Relaxed surfaces of BeZn2Te3 (Cc)

Miller indices refer to the conventional cell with roughly a = 7.3 Å, b = 12.6 Å, c = 7.2 Å, beta = 109.3°. A slab's termination, or an adsorbate's site, needn't be the most stable one. Unless it was free, the lattice is the bulk crystal's, which may come from another functional.

A (010) slab with H2O added as an adsorbate (Be4H2OTe12Zn8), relaxed in r2SCAN+rVV10 with the first 12 atoms held:
27
Lattice="7.2467 0 0 -2.3901 6.8513 0 0 0 24.9853" pbc="T T F"
Te 2.313 0.77 5.734
Te 4.901 4.379 5.779
Zn 2.703 3.213 6.49
Be -2.125 6.648 6.47
Zn 3.51 0.062 7.96
Te 6.014 0.86 7.975
Zn 5.943 3.496 8.023
Te 1.188 4.306 8.274
Zn 7.164 0.036 10.212
Te 2.358 1.019 10.157
Be 2.335 3.472 10.28
Te 4.693 4.246 10.254
Be 5.949 3.474 12.217
Te 1.063 4.245 12.23
Zn 3.549 0.027 12.258
Te 5.975 1.02 12.323
Te 4.798 4.307 14.237
Zn 7.13 0.083 14.512
Te 2.405 0.841 14.469
Zn 2.292 3.481 14.459
Zn -0.927 3.211 16.021
Be 1.197 6.842 16.462
Te 1.267 4.368 16.723
Te 5.937 0.771 16.757
H 1.714 0.355 17.693
O 2.644 0.645 17.714
H 2.607 1.618 17.698

A (010) slab with H2O added as an adsorbate (Be4H2OTe12Zn8), relaxed in r2SCAN+rVV10 with the first 12 atoms held:
27
Lattice="7.2467 0 0 -2.3901 6.8513 0 0 0 24.9853" pbc="T T F"
Te 2.313 0.77 5.734
Te 4.901 4.379 5.779
Zn 2.703 3.213 6.49
Be -2.125 6.648 6.47
Zn 3.51 0.062 7.96
Te 6.014 0.86 7.975
Zn 5.943 3.496 8.023
Te 1.188 4.306 8.274
Zn 7.164 0.036 10.212
Te 2.358 1.019 10.157
Be 2.335 3.472 10.28
Te 4.693 4.246 10.254
Be 5.96 3.47 12.205
Te 1.065 4.249 12.227
Zn 3.535 0.04 12.282
Te 5.977 1.021 12.324
Te 4.822 4.295 14.202
Zn 2.318 3.502 14.443
Zn 7.125 0.056 14.501
Te 2.389 0.859 14.53
Be 1.505 6.644 16.036
Zn -1.145 3.37 16.286
Te 5.938 0.781 16.738
Te 1.257 4.373 16.692
H 3.931 3.975 17.686
H 4.82 5.221 17.699
O 4.861 4.252 17.77
